Relaxed structures: I4/m Nb5Te4(110) on P-3m1 Ti2O(01-11)

3 cells of Nb5Te4(110) on 5 of Ti2O(01-11), with [1-1-3] along [5-1-4-3]; the film is strained by +0.8% and −1.4% in the plane and +0.5% along its normal. The learned potential PET-MAD placed the film on the substrate, for up to three pairs of terminations. DFT then relaxed up to 6 Å on each side of the interface, with the rest of the substrate held and the rest of the film rigid, and the same atoms of each slab alone.

The interface (30 Nb, 30 O, 24 Te and 60 Ti atoms), relaxed in r2SCAN+rVV10:
144
Lattice="-7.3703 -5.4488 0 7.3703 -5.4488 0 0 0 40.32" pbc="T T F"
O 0.003 -10.24 7.164
O -4.419 -4.791 7.164
O -1.471 -4.791 7.164
O 1.477 -4.791 7.164
O 4.425 -4.791 7.164
Ti -1.47 -8.825 7.253
Ti 1.478 -8.825 7.253
Ti -2.944 -3.376 7.253
Ti 0.004 -3.376 7.253
Ti 2.953 -3.376 7.253
Ti -5.899 -6.309 7.498
Ti -2.951 -6.309 7.498
Ti -0.003 -6.309 7.498
Ti 2.946 -6.309 7.498
Ti 5.894 -6.309 7.498
Ti 0.001 -10.054 9.397
Ti -4.421 -4.605 9.397
Ti -1.473 -4.605 9.397
Ti 1.475 -4.605 9.397
Ti 4.423 -4.605 9.397
O -5.898 -6.129 9.561
O -2.95 -6.129 9.561
O -0.001 -6.129 9.561
O 2.947 -6.129 9.561
O 5.895 -6.129 9.561
Ti -1.478 -7.637 9.691
Ti 1.47 -7.637 9.691
Ti -2.952 -2.188 9.691
Ti -0.004 -2.188 9.691
Ti 2.944 -2.188 9.691
Ti -5.896 -5.771 11.652
Ti -2.948 -5.771 11.652
Ti 0 -5.771 11.652
Ti 2.948 -5.771 11.652
Ti 5.897 -5.771 11.652
O -4.422 -7.309 11.786
O -1.474 -7.309 11.786
O 1.474 -7.309 11.786
O 4.422 -7.309 11.786
O 0 -1.86 11.786
Ti 0 -8.853 11.93
Ti -4.422 -3.404 11.93
Ti -1.474 -3.404 11.93
Ti 1.474 -3.404 11.93
Ti 4.422 -3.404 11.93
Ti -4.422 -6.96 13.897
Ti -1.474 -6.96 13.897
Ti 1.474 -6.96 13.897
Ti 4.422 -6.96 13.897
Ti 0 -1.512 13.897
O 0.007 -8.497 14.041
O -1.476 -3.054 14.045
O -2.948 -8.489 14.05
O 2.956 -8.499 14.062
O 1.469 -3.048 14.055
Ti -5.883 -4.567 14.172
Ti -2.947 -4.581 14.191
Ti -0.004 -4.579 14.178
Ti 2.945 -4.561 14.168
Ti 5.901 -4.568 14.15
Ti 0.015 -8.168 16.15
Ti 2.974 -8.17 16.203
Ti -2.942 -8.138 16.176
Ti -1.486 -2.744 16.165
Ti 1.458 -2.715 16.18
O -1.472 -9.692 16.26
O 1.497 -9.689 16.338
Ti 4.424 -5.775 16.348
O -0.008 -4.257 16.329
O 2.956 -4.236 16.305
Ti 0.024 -0.355 16.33
Ti -1.476 -5.781 16.445
Ti 1.476 -5.798 16.383
O -2.946 -4.261 16.38
Ti -4.402 -5.802 16.453
O -0.031 -0.037 18.282
Ti 1.463 -9.466 18.435
Ti -1.466 -9.44 18.384
O 1.509 -5.514 18.374
O 4.44 -5.485 18.407
Ti 2.963 -3.972 18.367
O -4.385 -5.506 18.5
Ti -0.025 -3.991 18.458
Ti -1.443 -1.472 18.538
Ti 0.004 -6.963 18.612
O -1.464 -5.503 18.644
Ti -2.923 -3.953 18.599
Ti 3.002 -6.933 18.671
Ti 1.481 -1.494 18.723
Ti -2.924 -6.989 18.791
Te 1.294 -3.653 20.81
Te 1.262 -7.292 20.927
Nb -1.1 -8.738 20.993
Te -6.595 -5.412 20.995
Nb -0.988 -5.446 21.032
Nb -1.066 -2.176 21.043
Te -3.252 -7.192 21.642
Te 4.404 -5.459 21.604
Te -3.258 -3.723 21.57
Nb 1.742 -5.423 22.947
Nb 1.634 -1.88 22.941
Nb 1.69 -9.062 22.981
Nb -0.618 -7.229 23.376
Nb -0.619 -3.688 23.38
Nb 6.721 -5.46 23.451
Nb 4.453 -7.313 23.828
Nb 4.458 -3.615 23.83
Nb -2.902 -5.442 23.851
Te 1.944 -7.263 25.073
Te -5.433 -5.471 25.061
Te 1.95 -3.637 25.076
Nb -0.145 -9.094 25.637
Nb -0.145 -5.462 25.637
Nb -0.145 -1.829 25.637
Te -2.312 -7.272 25.916
Te 5.058 -5.455 25.916
Te -2.312 -3.639 25.916
Te 1.067 -9.062 28.137
Te 1.067 -5.43 28.137
Te 1.067 -1.797 28.137
Nb -1.099 -7.232 28.415
Nb 6.271 -5.416 28.415
Nb -1.099 -3.6 28.415
Te 4.165 -7.241 28.956
Te -3.206 -5.424 28.956
Te 4.165 -3.608 28.956
Nb 1.657 -7.24 30.26
Nb -5.713 -5.424 30.26
Nb 1.657 -3.608 30.26
Nb -0.694 -9.05 30.566
Nb -0.694 -5.417 30.566
Nb -0.694 -1.785 30.566
Nb -2.976 -7.239 31.112
Nb 4.394 -5.422 31.112
Nb -2.976 -3.606 31.112
Te 1.971 -9.057 32.494
Nb -0.156 -7.241 32.519
Te 1.971 -5.425 32.494
Nb 7.215 -5.424 32.519
Nb -0.156 -3.608 32.519
Te 1.971 -1.792 32.494
Te -2.219 -9.059 33.22
Te -2.219 -5.426 33.22
Te -2.219 -1.794 33.22

The strained slab of I4/m Nb5Te4(110) alone (30 Nb and 24 Te atoms), relaxed in r2SCAN+rVV10:
54
Lattice="-7.3703 -5.4488 0 7.3703 -5.4488 0 0 0 25.6" pbc="T T F"
Te 0.791 -7.264 6.586
Te -6.572 -5.449 6.585
Te 0.796 -3.629 6.585
Te -3.401 -7.263 7.188
Te 3.96 -5.447 7.179
Te -3.408 -3.629 7.182
Nb -1.31 -9.087 7.297
Nb -1.309 -5.441 7.298
Nb -1.312 -1.811 7.296
Nb 1.589 -9.081 8.646
Nb 1.587 -5.446 8.645
Nb 1.592 -1.814 8.646
Nb -0.597 -7.264 9.257
Nb 6.777 -5.449 9.258
Nb -0.594 -3.627 9.258
Nb 4.487 -7.261 9.45
Nb -2.883 -5.443 9.451
Nb 4.487 -3.634 9.451
Te 1.942 -7.262 10.804
Te -5.426 -5.446 10.806
Te 1.943 -3.63 10.805
Nb -0.163 -9.082 11.409
Nb -0.163 -5.45 11.409
Nb -0.163 -1.817 11.409
Te -2.329 -7.26 11.688
Te 5.041 -5.443 11.688
Te -2.329 -3.627 11.688
Te 1.049 -9.05 13.909
Te 1.049 -5.418 13.909
Te 1.049 -1.785 13.909
Nb -1.116 -7.22 14.187
Nb 6.254 -5.404 14.187
Nb -1.116 -3.588 14.187
Te 4.147 -7.229 14.728
Te -3.223 -5.412 14.728
Te 4.147 -3.596 14.728
Nb 1.639 -7.228 16.031
Nb -5.731 -5.412 16.031
Nb 1.639 -3.596 16.031
Nb -0.712 -9.038 16.337
Nb -0.712 -5.405 16.337
Nb -0.712 -1.773 16.337
Nb -2.994 -7.227 16.884
Nb 4.377 -5.41 16.884
Nb -2.994 -3.594 16.884
Te 1.953 -9.045 18.266
Nb -0.173 -7.229 18.291
Te 1.953 -5.413 18.266
Nb 7.197 -5.412 18.291
Nb -0.173 -3.596 18.291
Te 1.953 -1.78 18.266
Te -2.236 -9.047 18.992
Te -2.236 -5.414 18.992
Te -2.236 -1.782 18.992
